Relaxed point defects in RbTiAlO4 (Pna21)

Each is one defect in a periodic cell, named by the atoms that it adds and removes. Nearby atoms may have rearranged, and its site needn't be the most stable one. Unless it was free, the lattice is the bulk crystal's, which may come from another functional.

One interstitial H atom (Al8HO32Rb8Ti8, charge +1), loosely relaxed in r2SCAN:
57
Lattice="8.8232 0 5.6184 -8.8232 0 5.6184 0 -9.6247 5.6184" pbc="T T T"
O -2.345 -0.467 2.661
O 2.345 -0.522 2.784
Ti -1.794 -0.761 4.347
Rb -0.014 -6.852 4.368
Al -2.656 -4.016 4.401
Ti 2.652 -4.022 4.411
Al 1.783 -0.792 4.4
O 0.036 -0.444 4.535
O -2.124 -2.426 4.929
O 2.036 -2.405 4.99
O 2.112 -5.299 5.598
O -2.075 -5.211 5.551
Rb -4.428 -2.075 7.023
Rb 4.458 -2.089 7.001
O -0.024 -8.957 7.098
Rb -0.021 -2.891 7.093
Al -1.765 -8.86 7.151
Ti 1.76 -8.892 7.196
Al 2.699 -5.657 7.212
O -4.504 -5.622 7.199
Ti -2.715 -5.635 7.206
O 4.446 -5.65 7.203
O -2.198 -7.285 7.762
O 2.224 -7.243 7.778
O 2.045 -4.476 8.339
O -2.448 -0.362 8.298
O -6.814 -4.434 8.379
O -2.069 -4.422 8.406
O 6.79 -4.377 8.425
O 2.485 -0.406 8.395
Rb -0.021 -6.703 9.732
O 0.055 -0.404 9.761
Rb -4.479 -7.465 9.901
Rb 4.431 -7.513 9.859
Ti -1.714 -0.697 9.937
Al -2.627 -3.968 10.002
Ti 2.63 -4.004 9.997
O 4.422 -3.986 10.02
O -4.377 -3.939 10.025
Al 1.763 -0.724 9.975
O -2.045 -2.389 10.481
O 2.028 -2.364 10.49
O -2.485 -9.189 11.15
O -6.376 -9.258 11.168
O 2.48 -9.27 11.183
O 6.419 -9.159 11.167
O 1.987 -5.201 11.222
O -2.002 -5.128 11.166
H -0.014 -9.57 11.376
O -0.056 -9.192 12.428
Rb 0.001 -2.842 12.629
Al -1.809 -8.867 12.744
Ti 1.797 -8.886 12.806
Ti -2.589 -5.604 12.817
Al 2.578 -5.601 12.819
O -1.96 -7.245 13.318
O 2.043 -7.199 13.339

One interstitial H atom (Al8HO32Rb8Ti8, charge -1), relaxed in r2SCAN:
57
Lattice="8.8232 0 5.6184 -8.8232 0 5.6184 0 -9.6247 5.6184" pbc="T T T"
O -2.4 -0.234 2.794
O 2.568 -0.106 2.933
O 0.072 -0.483 4.304
Al -2.75 -3.921 4.37
Ti -1.704 -0.681 4.413
Al 1.814 -0.569 4.438
Rb 0.034 -6.805 4.502
Ti 2.685 -3.866 4.497
O -2.153 -2.365 4.931
O 2.207 -2.179 4.966
O -2.162 -5.136 5.513
O 1.951 -5.008 5.698
O -6.43 -0.67 5.74
O 2.452 -7.468 6.563
Ti 1.837 -9.083 7.001
O 4.548 -5.885 7.041
Rb 0.098 -2.873 6.985
Rb 4.513 -1.844 7.028
O 0.039 -9.007 7.117
Al 2.773 -5.744 7.116
Rb -4.36 -2.109 7.134
Al -1.681 -8.762 7.239
Ti -2.703 -5.553 7.205
Al -6.236 -5.485 7.245
O -4.491 -5.687 7.27
O -1.98 -7.121 7.768
H 2.965 -3.961 7.757
O -2.162 -4.223 8.341
O -6.709 -4.271 8.436
O 6.665 -4.263 8.371
O -2.493 -0.18 8.41
O 2.524 -0.228 8.525
O 2.145 -5.863 8.769
O 1.521 -2.766 9.567
Rb 4.413 -7.601 9.7
Ti 2.583 -4.276 9.667
Al 1.657 -1.048 9.818
Rb -4.516 -7.665 9.899
O 0.029 -0.381 9.892
Al -2.607 -3.903 10.009
O 4.329 -3.887 10.027
Ti -1.74 -0.602 10.018
Rb 0.006 -6.945 10.118
O -4.344 -3.949 10.143
O -2.109 -2.303 10.515
O -1.891 -5.045 11.133
O -2.373 -9.106 11.248
O 2.45 -9.067 11.256
O 6.433 -9.069 11.278
O 1.996 -4.936 11.33
Rb 0.112 -2.9 12.429
O 0.01 -9.229 12.722
Al -1.681 -8.805 12.833
Ti -2.535 -5.573 12.768
Ti 1.732 -8.767 12.898
O -1.76 -7.129 13.317
O 1.913 -7.027 13.388

One interstitial H atom (Al8HO32Rb8Ti8, atomic moments summing to 0.8 μB), loosely relaxed in r2SCAN:
57
Lattice="8.8232 0 5.6184 -8.8232 0 5.6184 0 -9.6247 5.6184" pbc="T T T"
O -2.398 -0.458 2.644
O 2.365 -0.572 2.819
Ti -1.827 -0.76 4.336
Rb -0.062 -6.884 4.402
Al -2.698 -4.003 4.394
Ti 2.682 -4.008 4.41
Al 1.73 -0.834 4.427
O -0.019 -0.516 4.418
O -2.185 -2.422 4.948
O 1.944 -2.47 5.004
O 2.141 -5.344 5.545
O -2.115 -5.202 5.538
Rb 4.404 -1.942 6.897
O -0.016 -9.159 7.042
Rb -4.438 -2.088 7.035
Al -1.742 -8.92 7.114
Rb -0.06 -2.806 7.126
Ti 1.756 -8.967 7.229
O -4.496 -5.751 7.219
Ti -2.706 -5.675 7.195
Al 2.637 -5.687 7.196
O 4.382 -5.653 7.238
Ti 6.167 -5.6 7.22
O -2.065 -7.303 7.686
O 2.129 -7.267 7.756
O -2.312 -0.414 8.225
O 1.973 -4.519 8.333
O -6.678 -4.277 8.319
O -2.096 -4.454 8.404
O 6.751 -4.352 8.415
O 2.75 -0.313 8.511
O 0.156 -0.368 9.711
Rb -4.526 -7.55 9.85
Rb -0.023 -6.762 9.82
Rb 4.328 -7.585 9.926
Ti -1.603 -0.708 9.884
Al -2.606 -3.963 10.007
Ti 2.589 -4.033 9.985
O 4.381 -4.004 10.013
Al 1.867 -0.717 9.956
O -4.346 -3.805 10.065
O -1.891 -2.417 10.42
O 1.988 -2.392 10.452
O -2.503 -9.159 11.128
O 6.458 -9.201 11.114
O 2.449 -9.376 11.184
O -2.059 -5.16 11.174
O 2.008 -5.231 11.241
O -6.301 -9.35 11.256
H 0.008 -9.335 11.386
O -0.05 -8.896 12.299
Al -1.79 -8.816 12.702
Rb 0.022 -2.786 12.694
Ti 1.921 -8.785 12.908
Al 2.576 -5.605 12.865
O -2.085 -7.245 13.377
O 1.914 -7.049 13.57
